Relaxed crystal structures

TcMn2C (Pnma), relaxed in r2SCAN:
{"group": "Pnma", "cell": {"a": 5.31, "b": 7.09, "c": 4.741}, "sites": [["Tc", "4c", 0.0447, 0.25, 0.165], ["Mn", "8d", 0.1793, 0.0679, 0.6558], ["C", "4c", 0.3751, 0.25, 0.93]]}

Mn3AgC (Pm-3m), relaxed in r2SCAN:
{"group": "Pm-3m", "cell": {"a": 4.07}, "sites": [["Ag", "1a", 0, 0, 0], ["C", "1b", 0.5, 0.5, 0.5], ["Mn", "3c", 0, 0.5, 0.5]]}

LiMnC (F-43m), relaxed in r2SCAN:
{"group": "F-43m", "cell": {"a": 4.902}, "sites": [["Mn", "4a", 0, 0, 0], ["Li", "4b", 0.5, 0.5, 0.5], ["C", "4c", 0.25, 0.25, 0.25]]}

Mn2(CN2)N (R-3m), relaxed in r2SCAN:
{"group": "R-3m", "cell": {"a": 3.13, "c": 21.741}, "sites": [["N", "3a", 0, 0, 0], ["C", "3b", 0, 0, 0.5], ["Mn", "6c", 0, 0, 0.2804], ["N", "6c", 0, 0, 0.4437]]}

Mn2Co2C (P4/mmm), relaxed in r2SCAN:
{"group": "P4/mmm", "cell": {"a": 3.824, "c": 3.846}, "sites": [["Mn", "1a", 0, 0, 0], ["C", "1d", 0.5, 0.5, 0.5], ["Mn", "1c", 0.5, 0.5, 0], ["Co", "2e", 0, 0.5, 0.5]]}

Mn4Co4C (I4/mmm), relaxed in r2SCAN:
{"group": "I4/mmm", "cell": {"a": 5.723, "c": 6.201}, "sites": [["C", "2a", 0, 0, 0], ["Co", "4e", 0, 0, 0.2825], ["Co", "4d", 0, 0.5, 0.25], ["Mn", "8h", 0.2492, 0.2492, 0]]}

Mn3Co4AlC (Pmmm), relaxed in r2SCAN:
{"group": "Pmmm", "cell": {"a": 4.02, "b": 4.049, "c": 6.208}, "sites": [["C", "1a", 0, 0, 0], ["Mn", "1b", 0.5, 0, 0], ["Mn", "1e", 0, 0.5, 0], ["Mn", "1d", 0.5, 0, 0.5], ["Al", "1g", 0, 0.5, 0.5], ["Co", "2q", 0, 0, 0.2809], ["Co", "2t", 0.5, 0.5, 0.2542]]}

Mn3Co4SiC (Pmmm), relaxed in r2SCAN:
{"group": "Pmmm", "cell": {"a": 3.993, "b": 3.965, "c": 6.188}, "sites": [["C", "1a", 0, 0, 0], ["Mn", "1b", 0.5, 0, 0], ["Mn", "1e", 0, 0.5, 0], ["Mn", "1d", 0.5, 0, 0.5], ["Si", "1g", 0, 0.5, 0.5], ["Co", "2q", 0, 0, 0.288], ["Co", "2t", 0.5, 0.5, 0.2639]]}
